Relaxed structures from a DFT study of the aqueous equilibrium [Pb(OH)2(H2O)2] ⇌ [Pb(OH)3]⁻ + H2O + H⁺

They can include metastable forms and fragments. Learned potentials proposed many of the starting structures.

A dissolved species (4 H, 3 O and 1 Pb atoms, singlet), relaxed in B3LYP-D4 in a continuum of water:
8
pbc="F F F"
Pb -1.052 -0.717 -0.498
O -1.466 0.499 1.332
O -0.503 1.257 -1.396
O 1.379 -0.887 0.435
H -1.786 -0.09 2.033
H 1.998 -1.187 -0.252
H -0.256 1.12 -2.324
H 1.686 0.005 0.67

A dissolved species (2 H, 2 O and 1 Pb atoms, singlet), relaxed in B3LYP-D4 in a continuum of water:
5
pbc="F F F"
Pb -0.668 -0.589 0.745
O 1.195 0.611 0.805
O -0.644 -0.118 -1.421
H 1.534 0.621 1.715
H -1.417 -0.524 -1.844

A dissolved species (6 H, 4 O and 1 Pb atoms, singlet), relaxed in B3LYP-D4 in a continuum of water:
11
pbc="F F F"
Pb 0.145 0.583 0.656
O -1.196 -1.211 0.472
O 0.805 0.016 -1.416
O -1.936 1.858 -0.558
O 1.976 -1.288 1.472
H -1.735 -1.276 1.275
H 1.438 0.681 -1.729
H -1.623 2.659 -1.009
H -2.258 1.287 -1.273
H 1.609 -2.137 1.177
H 2.774 -1.171 0.932

A dissolved species (4 H, 3 O and 1 Pb atoms, singlet), relaxed in B3LYP-D4 in a continuum of water:
8
pbc="F F F"
Pb -0.315 1.228 0.181
O -0.721 -0.096 1.937
O 1.829 0.736 0.583
O -0.34 -0.965 -1.236
H -1.674 -0.09 2.118
H 2.385 1.238 -0.033
H -1.251 -1.224 -1.452
H 0.087 -0.827 -2.098

A dissolved species (4 H, 3 O and 1 Pb atoms, singlet), relaxed in B3LYP-D4 in a continuum of water:
8
pbc="F F F"
Pb 0.856 -1.058 0.264
O 1.528 0.768 -0.851
O -1.544 -0.296 -0.398
O 0.606 0.223 2.078
H 0.7 1.156 1.827
H -1.745 -0.544 -1.315
H 1.814 0.506 -1.74
H -2.214 -0.756 0.135

A dissolved species with 12 outer waters (30 H, 16 O and 1 Pb atoms, singlet), relaxed in B3LYP-D4 in a continuum of water:
47
pbc="F F F"
Pb 0.923 1.758 0.763
O -0.461 -0.022 0.412
O 1.288 2.098 -1.491
O -1.206 3.241 0.105
O 2.742 -0.093 0.352
H -1.399 0.228 0.446
H 1.145 3.052 -1.635
H -1.788 3.504 0.835
H -1.778 2.731 -0.542
H 2.416 -1.006 0.133
H 3.213 0.236 -0.454
O 3.603 -0.003 2.938
H 3.79 0.923 3.155
H 3.365 0 1.978
O -3.431 -0.248 -0.061
H -4.368 -0.233 0.184
H -3.255 -1.169 -0.374
O -0.294 -1.571 -1.698
H -1.111 -2.104 -1.603
H -0.344 -0.95 -0.903
O -0.45 0.867 -3.087
H 0.224 1.336 -2.51
H -0.431 -0.059 -2.758
O 0.073 -2.072 1.972
H -0.167 -1.256 1.433
H 0.498 -1.734 2.795
O 1.778 -2.607 -0.135
H 1.247 -2.58 0.697
H 1.107 -2.384 -0.821
O 3.683 1.147 -1.882
H 2.766 1.573 -1.832
H 3.676 0.606 -2.686
O -2.604 1.837 -1.684
H -1.869 1.473 -2.242
H -2.935 1.066 -1.167
O -1.875 -3.867 1.492
H -1.174 -3.221 1.774
H -2.561 -3.811 2.174
O 0.383 4.944 -1.392
H -0.269 4.446 -0.848
H -0.117 5.242 -2.167
O -2.703 -2.782 -0.859
H -2.449 -3.241 -0.014
H -3.327 -3.372 -1.307
O 1.384 -1.026 4.179
H 0.879 -0.291 4.56
H 2.182 -0.605 3.772

A dissolved species with 12 outer waters (30 H, 16 O and 1 Pb atoms, singlet), relaxed in B3LYP-D4 in a continuum of water:
47
pbc="F F F"
Pb -0.307 1.059 0.057
O -1.207 -1.022 -0.249
O 0.71 0.813 -1.975
O -2.456 1.848 -1.258
O 1.604 -0.311 1.552
H -1.811 -1.163 0.503
H 1.565 1.287 -1.933
H -2.541 2.763 -0.905
H -2.091 1.933 -2.174
H 1.335 -1.233 1.314
H 2.459 -0.181 1.083
O 1.033 -1.524 -3.172
H 0.147 -1.926 -3.025
H 0.94 -0.621 -2.743
O 0.654 -2.695 0.623
H 0.198 -3.219 1.32
H -0.066 -2.111 0.234
O -1.095 1.755 -3.632
H -0.809 2.606 -3.996
H -0.328 1.435 -3.058
O 3.809 -0.268 -0.139
H 4.71 -0.475 0.153
H 3.469 -1.096 -0.584
O -0.347 0.283 3.522
H 0.43 0.163 2.937
H -0.67 1.195 3.345
O -0.961 -3.853 2.59
H -0.553 -3.961 3.462
H -1.468 -3.005 2.646
O 3.339 1.983 -1.643
H 3.289 2.724 -1.02
H 3.576 1.201 -1.087
O -2.565 4.348 -0.032
H -3.098 4.325 0.779
H -1.675 4.588 0.271
O 2.705 -2.478 -1.229
H 2.048 -2.697 -0.53
H 2.137 -2.178 -1.985
O -1.459 2.821 3.105
H -1.641 2.992 2.166
H -0.884 3.554 3.375
O -1.551 -2.382 -2.472
H -1.501 -1.847 -1.622
H -2.212 -1.93 -3.018
O -2.232 -1.418 2.514
H -3.048 -1.304 3.024
H -1.582 -0.776 2.906

A dissolved species with 12 outer waters (28 H, 15 O and 1 Pb atoms, singlet), relaxed in B3LYP-D4 in a continuum of water:
44
pbc="F F F"
Pb -1.39 2.75 0.729
O -2.036 1.319 2.358
O 0.63 1.721 0.846
O -2.241 1.045 -0.886
H -2.975 1.45 2.558
H 1.265 2.318 0.397
H -2.156 0.139 -0.496
H -1.596 1.023 -1.641
O -2.508 -2.605 -2.494
H -2.206 -2.246 -1.619
H -3.469 -2.478 -2.5
O 0.564 3.362 -2.823
H 0.998 3.55 -3.669
H 0.276 2.416 -2.885
O 3.311 -1.62 -0.12
H 3.267 -2.583 -0.216
H 3.432 -1.463 0.852
O -1.605 -1.524 -0.174
H -0.652 -1.265 -0.272
H -1.683 -1.974 0.702
O -1.325 -1.084 -4.436
H -1.758 -1.671 -3.764
H -0.681 -1.649 -4.888
O -0.914 -0.57 3.707
H -1.198 -0.507 4.631
H -1.395 0.182 3.213
O -0.26 0.78 -2.74
H -0.577 0.127 -3.412
H 0.259 0.26 -2.075
O 1.541 0.634 3.094
H 0.742 0.153 3.406
H 1.231 1.079 2.249
O -1.807 -2.712 2.296
H -1.462 -1.987 2.879
H -1.174 -3.439 2.393
O 2.31 3.465 -0.701
H 2.289 4.37 -0.355
H 1.702 3.477 -1.482
O 3.584 -1.021 2.527
H 2.81 -0.435 2.757
H 3.501 -1.791 3.109
O 0.839 -0.467 -0.597
H 0.796 0.354 -0.012
H 1.72 -0.883 -0.446

A dissolved species with 12 outer waters (28 H, 15 O and 1 Pb atoms, singlet), relaxed in B3LYP-D4 in a continuum of water:
44
pbc="F F F"
Pb -1.047 2.807 -0.407
O -1.714 1.136 0.961
O 1.052 2.024 -0.122
O -1.207 1.284 -2.414
H -2.681 1.211 1.096
H 1.678 2.64 -0.558
H -0.902 0.345 -2.242
H -2.129 1.208 -2.708
O 2.059 -0.248 -0.974
H 2.327 -0.71 -0.15
H 1.637 0.61 -0.646
O -0.356 -3.295 -3.662
H -0.345 -2.527 -3.039
H -0.821 -2.969 -4.446
O 4.162 1.052 -2.131
H 3.432 0.495 -1.756
H 4.193 0.83 -3.074
O -4.572 0.983 1.386
H -5.065 1.314 0.621
H -4.536 0.004 1.261
O -1.588 -1.445 0.468
H -1.6 -0.449 0.638
H -0.99 -1.806 1.161
O -0.305 -1.189 -1.899
H 0.61 -0.939 -1.604
H -0.784 -1.386 -1.05
O 0.165 -2.188 2.494
H 0.204 -3.045 2.944
H 1.092 -1.975 2.22
O 2.559 -1.206 1.615
H 2.41 -0.271 1.94
H 3.424 -1.476 1.957
O -4.217 -1.746 1.128
H -3.261 -1.734 0.861
H -4.683 -2.162 0.387
O 3.093 3.529 -1.52
H 2.729 3.926 -2.325
H 3.508 2.683 -1.819
O 1.882 1.296 2.32
H 1.034 1.066 2.768
H 1.592 1.623 1.421
O -0.588 0.457 3.293
H -0.408 -0.496 3.163
H -1.04 0.737 2.445

A dissolved species with 12 outer waters (32 H, 17 O and 1 Pb atoms, singlet), relaxed in B3LYP-D4 in a continuum of water:
50
pbc="F F F"
Pb 0.121 1.421 0.258
O -1.289 -0.387 0.285
O 0.392 1.01 -1.98
O -2.087 2.772 -0.529
O 2.085 -0.38 0.508
H -1.578 -0.469 1.216
H 0.987 1.685 -2.343
H -1.955 3.163 -1.423
H -2.67 1.995 -0.712
H 2.815 -0.427 -0.151
H 2.457 -0.36 1.419
O -1.155 2.253 3.507
H -1.428 2.767 2.732
H -0.164 2.282 3.497
O -3.332 0.379 -1.221
H -2.901 0.446 -2.103
H -2.604 0.007 -0.639
O 0.342 -2.398 -0.171
H -0.387 -1.713 -0.033
H 1.118 -1.865 0.117
O -1.816 -0.356 3.136
H -1.624 0.605 3.295
H -2.643 -0.541 3.605
O 3.666 -0.843 -1.704
H 2.828 -1.08 -2.17
H 4.015 -0.08 -2.189
O 0.141 -3.98 2.028
H 0.887 -4.598 2.015
H 0.215 -3.466 1.18
O 2.484 -0.293 3.199
H 1.741 -0.913 3.454
H 3.256 -0.57 3.716
O -1.751 0.803 -3.493
H -0.932 0.884 -2.913
H -1.546 0.039 -4.074
O -1.979 3.546 -3.24
H -1.169 3.962 -3.571
H -1.917 2.606 -3.531
O 1.118 -1.405 -2.71
H 0.856 -0.466 -2.45
H 0.811 -1.934 -1.941
O -0.794 -1.569 -4.699
H -0.061 -1.584 -4.033
H -0.351 -1.514 -5.559
O 0.404 -1.864 3.802
H -0.405 -1.336 3.602
H 0.346 -2.646 3.202
O 1.585 2.274 3.564
H 1.928 2.778 2.811
H 1.939 1.358 3.438

A dissolved species with 12 outer waters (32 H, 17 O and 1 Pb atoms, singlet), relaxed in B3LYP-D4 in a continuum of water:
50
pbc="F F F"
Pb 0.816 0.588 1.438
O -0.857 -0.713 2.294
O 0.199 -0.167 -0.625
O -1.222 2.241 0.998
O 2.243 -1.757 1.523
H -0.986 -0.419 3.219
H 0.442 0.502 -1.295
H -0.963 2.671 0.145
H -1.941 1.59 0.806
H 2.876 -1.779 2.257
H 1.512 -2.387 1.776
O -0.893 2.983 3.658
H -1.056 2.802 2.706
H 0.072 3.163 3.713
O -0.488 0.788 -4.85
H -1.129 0.093 -4.548
H 0.023 0.368 -5.558
O -0.314 3.384 -1.305
H 0.277 2.758 -1.787
H 0.233 4.164 -1.127
O 1.717 -2.181 -1.246
H 1.106 -1.399 -1.024
H 2.217 -2.281 -0.414
O 1.134 1.574 -2.779
H 0.572 1.274 -3.536
H 1.908 0.964 -2.766
O -2.308 -1.05 -3.97
H -2.185 -1.914 -4.393
H -2.189 -1.22 -2.996
O -1.985 -1.416 -1.31
H -1.71 -2.338 -1.131
H -1.155 -0.891 -1.066
O -2.96 0.095 0.899
H -2.22 -0.254 1.484
H -2.839 -0.426 0.078
O 3.156 -0.343 -2.761
H 3.958 -0.108 -2.272
H 2.731 -1.06 -2.229
O 0.018 -3.184 2.039
H -0.236 -3.47 1.136
H -0.407 -2.28 2.161
O 1.869 3.396 3.846
H 2.151 4.253 3.49
H 2.292 2.743 3.265
O -1.245 0.542 4.872
H -0.493 0.418 5.47
H -1.106 1.438 4.472
O -0.492 -3.765 -0.692
H 0.346 -3.335 -0.991
H -0.486 -4.655 -1.073

A dissolved species (3 H, 3 O and 1 Pb atoms, charge -1, singlet), relaxed in B3LYP-D4 in a continuum of water:
7
pbc="F F F"
Pb -0.202 0.561 0.819
O 0.111 1.292 -1.323
O 1.602 -0.8 0.501
O -1.467 -1.12 -0.07
H 0.546 2.158 -1.28
H 1.809 -1.225 1.348
H -2.4 -0.866 0.006

A dissolved species (3 H, 3 O and 1 Pb atoms, charge -1, singlet), relaxed in B3LYP-D4 in a continuum of water:
7
pbc="F F F"
Pb -0.38 0.719 0.615
O 0.843 1.198 -1.24
O -1.343 -0.984 -0.588
O 1.41 -0.604 1.12
H 0.299 1.752 -1.821
H -2.167 -1.232 -0.14
H 1.338 -0.849 2.055

A dissolved species with 12 outer waters (27 H, 15 O and 1 Pb atoms, charge -1, singlet), relaxed in B3LYP-D4 in a continuum of water:
43
pbc="F F F"
Pb 0.5 1.979 1.006
O 0.522 1.532 -1.217
O -1.472 0.732 1.172
O 1.812 0.113 1.151
H -0.088 2.173 -1.628
H -1.789 0.806 2.085
H 2.023 -0.112 2.08
O -3.144 2.033 -0.402
H -2.526 1.512 0.202
H -3.579 1.371 -0.99
O 1.216 -2.07 -0.184
H 1.425 -1.245 0.36
H 1.015 -1.699 -1.078
O -1.514 -1.809 0.427
H -1.504 -0.85 0.733
H -0.563 -2.022 0.289
O 3.945 -2.534 -0.053
H 4.177 -1.577 -0.105
H 2.964 -2.518 -0.176
O -4.939 3.486 1.055
H -4.812 4.404 0.774
H -4.289 2.966 0.517
O -2.25 -1.604 -2.135
H -2.469 -2.486 -2.472
H -2.027 -1.733 -1.166
O -1.561 3.44 -2.117
H -1.351 4.285 -1.693
H -2.155 2.973 -1.474
O 3.997 -2.932 2.652
H 4.923 -3.018 2.924
H 4.027 -2.808 1.666
O 2.65 -0.802 3.763
H 3.306 -0.184 4.119
H 3.182 -1.552 3.396
O 4.135 0.247 -0.078
H 4.775 0.635 0.536
H 3.253 0.257 0.416
O -4.308 0.189 -2.116
H -4.371 0.581 -3
H -3.587 -0.487 -2.186
O 0.462 -0.759 -2.513
H 0.463 0.128 -2.032
H -0.476 -1.041 -2.511

A dissolved species with 12 outer waters (27 H, 15 O and 1 Pb atoms, charge -1, singlet), relaxed in B3LYP-D4 in a continuum of water:
43
pbc="F F F"
Pb 0.655 2.173 0.649
O 0.66 1.818 -1.619
O -1.439 1.216 0.687
O 1.619 0.082 0.969
H 0.082 2.502 -2.013
H -1.659 1.024 1.62
H 2.409 0.242 1.509
O -4.23 -0.486 -2.005
H -4.533 -1.344 -2.337
H -3.37 -0.682 -1.553
O 0.182 -0.623 -2.507
H 0.304 0.335 -2.224
H 0.99 -1.039 -2.143
O -1.856 -0.953 -0.728
H -1.698 -0.131 -0.161
H -1.13 -0.918 -1.402
O 0.147 -1.416 2.576
H -0.345 -2.051 2.003
H 0.702 -0.858 1.946
O 2.68 -1.053 -1.182
H 2.267 -0.655 -0.355
H 2.963 -0.259 -1.692
O 1.705 -2.626 4.464
H 1.128 -2.193 3.785
H 1.248 -2.477 5.305
O -1.299 3.753 -2.548
H -1.023 4.644 -2.285
H -1.946 3.471 -1.851
O -1.275 -3.055 0.855
H -2.101 -3.385 1.237
H -1.545 -2.309 0.251
O 4.821 -2.589 -0.482
H 4.056 -2.006 -0.726
H 5.394 -2.028 0.059
O -3.025 2.808 -0.652
H -3.364 3.491 -0.054
H -2.449 2.208 -0.076
O -1.768 0.317 3.448
H -1.347 0.925 4.073
H -1.052 -0.322 3.192
O 3.129 1.421 -2.44
H 3.13 1.374 -3.407
H 2.182 1.653 -2.187

A dissolved species with 12 outer waters (29 H, 16 O and 1 Pb atoms, charge -1, singlet), relaxed in B3LYP-D4 in a continuum of water:
46
pbc="F F F"
Pb 0.417 2.155 0.743
O 1.214 1.336 -1.263
O -1.405 0.759 0.602
O 1.368 0.416 1.887
H 1.064 2.064 -1.9
H -1.937 0.989 -0.184
H 1.764 0.783 2.692
O -2.654 1.132 2.859
H -3.589 0.908 2.736
H -2.223 0.995 1.949
O -1.932 -1.439 -2.274
H -0.992 -1.229 -2.513
H -1.849 -1.741 -1.342
O 1.239 -2.721 -0.576
H 0.387 -2.435 -0.164
H 1.933 -2.203 -0.099
O -1.904 -2.971 2.838
H -1.757 -2.197 3.44
H -2.849 -3.17 2.912
O 3.738 0.647 -1.329
H 4.268 1.385 -0.996
H 2.78 0.978 -1.313
O 0.726 -0.9 -2.642
H 0.996 -1.6 -2.004
H 0.878 -0.05 -2.134
O 0.666 3.511 -3.096
H 0.538 4.297 -2.544
H -0.246 3.247 -3.377
O -1.194 -1.862 0.384
H -1.494 -2.266 1.23
H -1.246 -0.864 0.514
O 5.097 -1.876 2.402
H 4.383 -1.577 1.78
H 5.602 -1.074 2.599
O -1.401 -0.751 4.349
H -1.798 -0.758 5.232
H -1.885 -0.038 3.851
O -1.797 2.633 -3.908
H -2.219 2.085 -3.198
H -2.435 3.337 -4.096
O -2.847 1.076 -1.926
H -2.576 0.13 -2.09
H -3.815 1.066 -1.894
O 3.104 -1.127 0.701
H 3.441 -0.553 -0.027
H 2.442 -0.53 1.186

A dissolved species with 12 outer waters (29 H, 16 O and 1 Pb atoms, charge -1, singlet), relaxed in B3LYP-D4 in a continuum of water:
46
pbc="F F F"
Pb 0.053 1.289 0.238
O 0.371 0.754 -1.986
O -1.426 -0.455 0.267
O 1.69 -0.184 0.952
H 1.005 1.361 -2.415
H -2.253 -0.153 -0.159
H 1.296 -1.022 1.265
O -1.586 -1.253 2.76
H -2.441 -0.933 3.119
H -1.583 -0.934 1.802
O -0.242 0.8 4.049
H -0.589 0 3.584
H 0.693 0.906 3.751
O 3.568 -1.147 -0.598
H 4.136 -0.417 -0.887
H 2.881 -0.724 0.014
O 1.546 -1.54 -2.46
H 1.062 -0.669 -2.275
H 2.319 -1.494 -1.85
O -1.905 0.648 -3.269
H -1.966 1.435 -3.83
H -1.008 0.721 -2.801
O -3.881 0.152 3.64
H -3.402 0.992 3.435
H -4.595 0.105 2.987
O -0.411 -2.693 -0.732
H -0.835 -1.838 -0.421
H 0.287 -2.401 -1.358
O -2.272 2.368 3.163
H -2.161 2.498 2.209
H -1.45 1.889 3.45
O -3.718 0.492 -1.247
H -3.948 1.39 -0.966
H -3.101 0.612 -2.014
O 2.706 -0.378 -4.658
H 2.32 -0.899 -3.906
H 3.619 -0.692 -4.74
O 2.39 1.002 3.183
H 2.637 1.908 2.947
H 2.18 0.549 2.301
O 2.465 2.127 -3.496
H 2.139 2.741 -4.172
H 2.599 1.273 -3.974
O 0.632 -2.832 1.846
H -0.124 -2.452 2.334
H 0.3 -2.9 0.918
